Relaxed structures: Pm-3m Cu3Au(110) on P4/nmm TaMoN(001)

3 cells of Cu3Au(110) on 6 of TaMoN(001), with [1-11] along [100]; the film is strained by +1.0% and −4.8% in the plane and +2.1% along its normal. The learned potential PET-MAD placed the film on the substrate, for up to three pairs of terminations. DFT then relaxed up to 6 Å on each side of the interface, with the rest of the substrate held and the rest of the film rigid, and the same atoms of each slab alone.

The interface (15 Au, 45 Cu, 24 Mo, 24 N and 24 Ta atoms), relaxed in r2SCAN+rVV10:
132
Lattice="6.1437 0 0 0 9.2156 0 0 0 40.96" pbc="T T F"
N 3.069 1.529 6.65
N 6.141 1.529 6.65
N 3.069 4.601 6.65
N 6.141 4.601 6.65
N 3.069 7.673 6.65
N 6.141 7.673 6.65
Ta 1.534 3.066 7.013
Ta 4.606 3.066 7.013
Ta 1.534 6.137 7.013
Ta 4.606 6.137 7.013
Ta 1.534 9.209 7.013
Ta 4.606 9.209 7.013
Mo 3.067 1.532 8.844
Mo 6.139 1.532 8.844
Mo 3.067 4.604 8.844
Mo 6.139 4.604 8.844
Mo 3.067 7.676 8.844
Mo 6.139 7.676 8.844
Mo 1.53 3.068 10.33
Mo 4.602 3.068 10.33
Mo 1.53 6.14 10.33
Mo 4.602 6.14 10.33
Mo 1.53 9.212 10.33
Mo 4.602 9.212 10.33
Ta 0 1.536 12.165
Ta 3.072 1.536 12.165
Ta 0 4.608 12.165
Ta 3.072 4.608 12.165
Ta 0 7.68 12.165
Ta 3.072 7.68 12.165
N 1.536 0 12.504
N 4.608 0 12.504
N 1.536 3.072 12.504
N 4.608 3.072 12.504
N 1.536 6.144 12.504
N 4.608 6.144 12.504
N 0 1.536 14.42
N 3.072 1.536 14.42
N 0 4.608 14.42
N 3.072 4.608 14.42
N 0 7.68 14.42
N 3.072 7.68 14.42
Ta 1.536 0 14.758
Ta 4.608 0 14.758
Ta 1.536 3.072 14.758
Ta 4.608 3.072 14.758
Ta 1.536 6.144 14.758
Ta 4.608 6.144 14.758
Mo 3.071 1.532 16.608
Mo 6.139 1.532 16.607
Mo 3.071 4.608 16.603
Mo 6.143 4.608 16.601
Mo 0.003 7.684 16.607
Mo 3.071 7.684 16.608
Mo 1.539 0.001 18.095
Mo 1.528 3.069 18.055
Mo 4.613 3.071 18.078
Mo 1.528 6.145 18.077
Mo 4.613 6.146 18.056
Mo 4.602 9.214 18.096
Ta 3.071 4.608 19.948
Ta 0.025 1.529 20.01
Ta 3.097 1.565 20.012
Ta 6.142 4.607 20.042
Ta 3.045 7.65 20.01
Ta 6.117 7.687 20.011
N 1.543 3.075 20.176
N 4.598 6.141 20.178
N 4.605 0.002 20.273
N 4.608 3.078 20.257
N 1.533 6.137 20.257
N 1.536 9.213 20.273
Cu 1.899 0.712 22.281
Cu 4.037 3.802 22.307
Cu 2.082 5.409 22.303
Cu 4.222 8.502 22.283
Cu 0.069 2.258 22.552
Cu 6.049 6.952 22.551
Au 4.02 1.514 23.543
Au 6.132 4.606 23.525
Au 2.098 7.698 23.541
Cu 2.067 3.124 23.572
Cu 4.051 6.087 23.572
Cu 6.132 9.214 23.639
Cu 2.015 0.786 24.936
Cu 4.098 3.84 24.941
Cu 2.021 5.371 24.94
Cu 4.103 8.425 24.935
Cu 6.082 2.309 25.01
Cu 0.036 6.902 25.009
Cu 4.065 1.514 26.264
Au 2.037 3.074 26.27
Cu 6.131 4.606 26.257
Au 4.081 6.137 26.27
Cu 2.053 7.697 26.263
Au 6.131 9.213 26.293
Cu 2.035 0.766 27.613
Cu 6.131 2.302 27.613
Cu 4.083 3.838 27.613
Cu 2.035 5.373 27.613
Cu 6.131 6.91 27.613
Cu 4.083 8.445 27.613
Au 4.083 1.534 28.958
Cu 2.035 3.07 28.958
Au 6.131 4.606 28.958
Cu 4.083 6.141 28.958
Au 2.035 7.678 28.958
Cu 6.131 9.213 28.958
Cu 2.037 0.764 30.295
Cu 6.129 2.3 30.292
Cu 4.085 3.836 30.295
Cu 2.034 5.372 30.292
Cu 6.133 6.908 30.295
Cu 4.081 8.444 30.292
Cu 4.081 1.529 31.626
Au 2.035 3.069 31.61
Cu 6.129 4.6 31.626
Au 4.083 6.141 31.61
Cu 2.033 7.672 31.626
Au 6.131 9.213 31.61
Cu 2.042 0.761 33
Cu 6.125 2.3 33.001
Cu 4.09 3.833 33
Cu 2.029 5.372 33.001
Cu 6.138 6.904 33
Cu 4.077 8.444 33.001
Cu 2.036 3.065 34.21
Cu 4.084 6.137 34.21
Cu 6.132 9.209 34.21
Au 4.083 1.531 34.318
Au 6.131 4.602 34.318
Au 2.035 7.674 34.318

The strained slab of Pm-3m Cu3Au(110) alone (15 Au and 45 Cu atoms), relaxed in r2SCAN+rVV10:
60
Lattice="6.1437 0 0 0 9.2156 0 0 0 25.6" pbc="T T F"
Cu 1.953 0.788 6.83
Cu 0.061 2.276 6.829
Cu 3.999 3.862 6.829
Cu 2.109 5.349 6.829
Cu 6.047 6.935 6.83
Cu 4.154 8.421 6.829
Au 4.079 1.534 7.947
Au 6.126 4.605 7.946
Au 2.029 7.676 7.949
Cu 2.03 3.068 7.996
Cu 4.078 6.141 7.996
Cu 6.125 9.212 7.995
Cu 2.045 0.765 9.378
Cu 6.113 2.301 9.378
Cu 4.093 3.837 9.378
Cu 2.017 5.372 9.378
Cu 6.14 6.908 9.38
Cu 4.065 8.445 9.378
Cu 4.079 1.533 10.684
Au 2.031 3.069 10.696
Cu 6.126 4.604 10.684
Au 4.078 6.141 10.696
Cu 2.031 7.678 10.684
Au 6.127 9.213 10.696
Cu 2.03 0.766 12.034
Cu 6.126 2.302 12.034
Cu 4.078 3.838 12.034
Cu 2.03 5.374 12.034
Cu 6.126 6.91 12.034
Cu 4.078 8.446 12.034
Au 4.078 1.534 13.379
Cu 2.03 3.07 13.379
Au 6.126 4.606 13.379
Cu 4.078 6.142 13.379
Au 2.03 7.678 13.379
Cu 6.126 9.214 13.379
Cu 2.033 0.764 14.715
Cu 6.125 2.301 14.713
Cu 4.08 3.836 14.715
Cu 2.029 5.372 14.713
Cu 6.128 6.908 14.715
Cu 4.077 8.444 14.713
Cu 4.076 1.529 16.047
Au 2.031 3.07 16.031
Cu 6.124 4.601 16.047
Au 4.079 6.141 16.031
Cu 2.028 7.673 16.047
Au 6.127 9.213 16.031
Cu 2.037 0.761 17.421
Cu 6.121 2.3 17.422
Cu 4.085 3.833 17.421
Cu 2.025 5.372 17.422
Cu 6.133 6.905 17.421
Cu 4.073 8.444 17.422
Cu 2.031 3.065 18.63
Cu 4.079 6.137 18.63
Cu 6.127 9.209 18.63
Au 4.079 1.531 18.739
Au 6.127 4.603 18.739
Au 2.031 7.675 18.739

The interface (15 Au, 45 Cu, 24 Mo, 24 N and 24 Ta atoms), relaxed in r2SCAN+rVV10:
132
Lattice="6.1437 0 0 0 9.2156 0 0 0 40.96" pbc="T T F"
N 3.069 1.529 6.584
N 6.141 1.529 6.584
N 3.069 4.601 6.584
N 6.141 4.601 6.584
N 3.069 7.673 6.584
N 6.141 7.673 6.584
Ta 1.534 3.066 6.948
Ta 4.606 3.066 6.948
Ta 1.534 6.137 6.948
Ta 4.606 6.137 6.948
Ta 1.534 9.209 6.948
Ta 4.606 9.209 6.948
Mo 3.067 1.532 8.779
Mo 6.139 1.532 8.779
Mo 3.067 4.604 8.779
Mo 6.139 4.604 8.779
Mo 3.067 7.676 8.779
Mo 6.139 7.676 8.779
Mo 1.53 3.068 10.265
Mo 4.602 3.068 10.265
Mo 1.53 6.14 10.265
Mo 4.602 6.14 10.265
Mo 1.53 9.212 10.265
Mo 4.602 9.212 10.265
Ta 0 1.536 12.1
Ta 3.072 1.536 12.1
Ta 0 4.608 12.1
Ta 3.072 4.608 12.1
Ta 0 7.68 12.1
Ta 3.072 7.68 12.1
N 1.536 0 12.438
N 4.608 0 12.438
N 1.536 3.072 12.438
N 4.608 3.072 12.438
N 1.536 6.144 12.438
N 4.608 6.144 12.438
N 0 1.536 14.355
N 3.072 1.536 14.355
N 0 4.608 14.355
N 3.072 4.608 14.355
N 0 7.68 14.355
N 3.072 7.68 14.355
Ta 1.536 0 14.693
Ta 4.608 0 14.693
Ta 1.536 3.072 14.693
Ta 4.608 3.072 14.693
Ta 1.536 6.144 14.693
Ta 4.608 6.144 14.693
Mo 3.069 1.534 16.543
Mo 6.14 1.534 16.544
Mo 3.07 4.603 16.538
Mo 6.138 4.604 16.537
Mo 3.07 7.681 16.54
Mo 6.143 7.68 16.538
Mo 1.53 3.068 18.001
Mo 4.6 3.074 18.031
Mo 1.525 6.144 17.99
Mo 4.609 6.135 18
Mo 1.529 9.211 18.03
Mo 4.604 9.214 18.008
Ta 6.131 1.534 19.948
Ta 3.052 4.609 19.95
Ta 3.069 7.67 19.936
Ta 3.071 1.532 19.952
Ta 0.022 4.612 19.979
Ta 6.105 7.665 19.974
N 4.597 0.003 20.138
N 1.526 3.047 20.122
N 4.595 6.119 20.135
N 1.534 6.163 20.105
N 4.594 3.08 20.217
N 1.529 9.207 20.219
Cu 1.743 9.117 22.332
Cu 3.922 3.083 22.382
Au 1.8 4.565 22.539
Cu 5.858 6.063 22.536
Au 3.799 7.588 22.605
Au 5.901 1.481 22.663
Cu 1.861 2.245 23.748
Cu 3.782 0.715 23.751
Cu 5.895 3.813 23.834
Cu 3.83 5.278 23.845
Cu 1.752 6.855 23.829
Cu 5.892 8.346 23.794
Au 1.775 9.162 25.143
Cu 5.872 1.461 25.247
Au 3.844 2.994 25.164
Cu 1.779 4.535 25.217
Au 5.868 6.081 25.211
Cu 3.835 7.63 25.231
Cu 3.817 0.695 26.512
Cu 1.786 2.241 26.506
Cu 5.874 3.766 26.521
Cu 3.823 5.304 26.521
Cu 1.782 6.852 26.513
Cu 5.886 8.393 26.518
Au 5.876 1.47 27.865
Cu 3.828 3.006 27.865
Au 1.78 4.542 27.865
Cu 5.876 6.078 27.865
Au 3.828 7.614 27.865
Cu 1.78 9.15 27.865
Cu 3.828 0.702 29.209
Cu 1.78 2.238 29.209
Cu 5.876 3.774 29.209
Cu 3.828 5.31 29.209
Cu 1.78 6.846 29.209
Cu 5.876 8.382 29.209
Cu 5.878 1.47 30.549
Au 3.829 3.005 30.532
Cu 1.782 4.542 30.549
Au 5.877 6.077 30.532
Cu 3.83 7.614 30.549
Au 1.781 9.149 30.532
Cu 3.84 0.697 31.854
Cu 1.769 2.239 31.852
Cu 5.887 3.769 31.854
Cu 3.817 5.311 31.852
Cu 1.792 6.841 31.854
Cu 5.865 8.383 31.852
Cu 3.83 3.005 33.225
Cu 5.878 6.076 33.225
Cu 1.782 9.148 33.225
Au 5.876 1.467 33.277
Au 1.78 4.539 33.277
Au 3.828 7.611 33.277
Cu 3.754 0.723 34.383
Cu 1.857 2.208 34.38
Cu 5.802 3.795 34.383
Cu 3.905 5.279 34.38
Cu 1.706 6.867 34.383
Cu 5.953 8.351 34.38

The strained slab of Pm-3m Cu3Au(110) alone (15 Au and 45 Cu atoms), relaxed in r2SCAN+rVV10:
60
Lattice="6.1437 0 0 0 9.2156 0 0 0 25.6" pbc="T T F"
Au 5.844 1.448 6.853
Cu 3.797 2.985 6.94
Au 1.748 4.52 6.855
Cu 5.842 6.053 6.939
Au 3.796 7.591 6.854
Cu 1.749 9.128 6.939
Cu 3.794 0.683 8.15
Cu 1.75 2.213 8.15
Cu 1.745 6.828 8.149
Cu 5.846 8.358 8.15
Cu 5.842 3.755 8.153
Cu 3.797 5.286 8.153
Cu 5.843 1.449 9.544
Cu 1.747 4.521 9.546
Cu 3.795 7.593 9.545
Au 3.795 2.985 9.56
Au 5.844 6.058 9.559
Au 1.748 9.129 9.559
Cu 3.799 0.679 10.869
Cu 1.743 2.221 10.869
Cu 5.847 3.752 10.869
Cu 3.791 5.293 10.869
Cu 1.752 6.823 10.869
Cu 5.839 8.365 10.869
Au 5.843 1.451 12.223
Cu 3.795 2.987 12.223
Au 1.747 4.523 12.223
Cu 5.843 6.059 12.223
Au 3.795 7.595 12.223
Cu 1.747 9.131 12.223
Cu 3.795 0.683 13.568
Cu 1.747 2.219 13.568
Cu 5.843 3.755 13.568
Cu 3.795 5.291 13.568
Cu 1.747 6.827 13.568
Cu 5.843 8.363 13.568
Cu 5.844 1.451 14.907
Au 3.796 2.986 14.89
Cu 1.748 4.523 14.907
Au 5.844 6.058 14.89
Cu 3.796 7.595 14.907
Au 1.748 9.13 14.89
Cu 3.806 0.678 16.212
Cu 1.736 2.22 16.211
Cu 5.854 3.75 16.212
Cu 3.784 5.292 16.211
Cu 1.758 6.822 16.212
Cu 5.832 8.364 16.211
Au 5.843 1.448 17.636
Cu 3.796 2.986 17.584
Au 1.747 4.52 17.636
Cu 5.844 6.058 17.584
Au 3.795 7.592 17.636
Cu 1.748 9.129 17.584
Cu 3.721 0.704 18.742
Cu 1.824 2.189 18.739
Cu 5.769 3.776 18.742
Cu 3.872 5.261 18.739
Cu 1.673 6.848 18.742
Cu 5.92 8.332 18.739
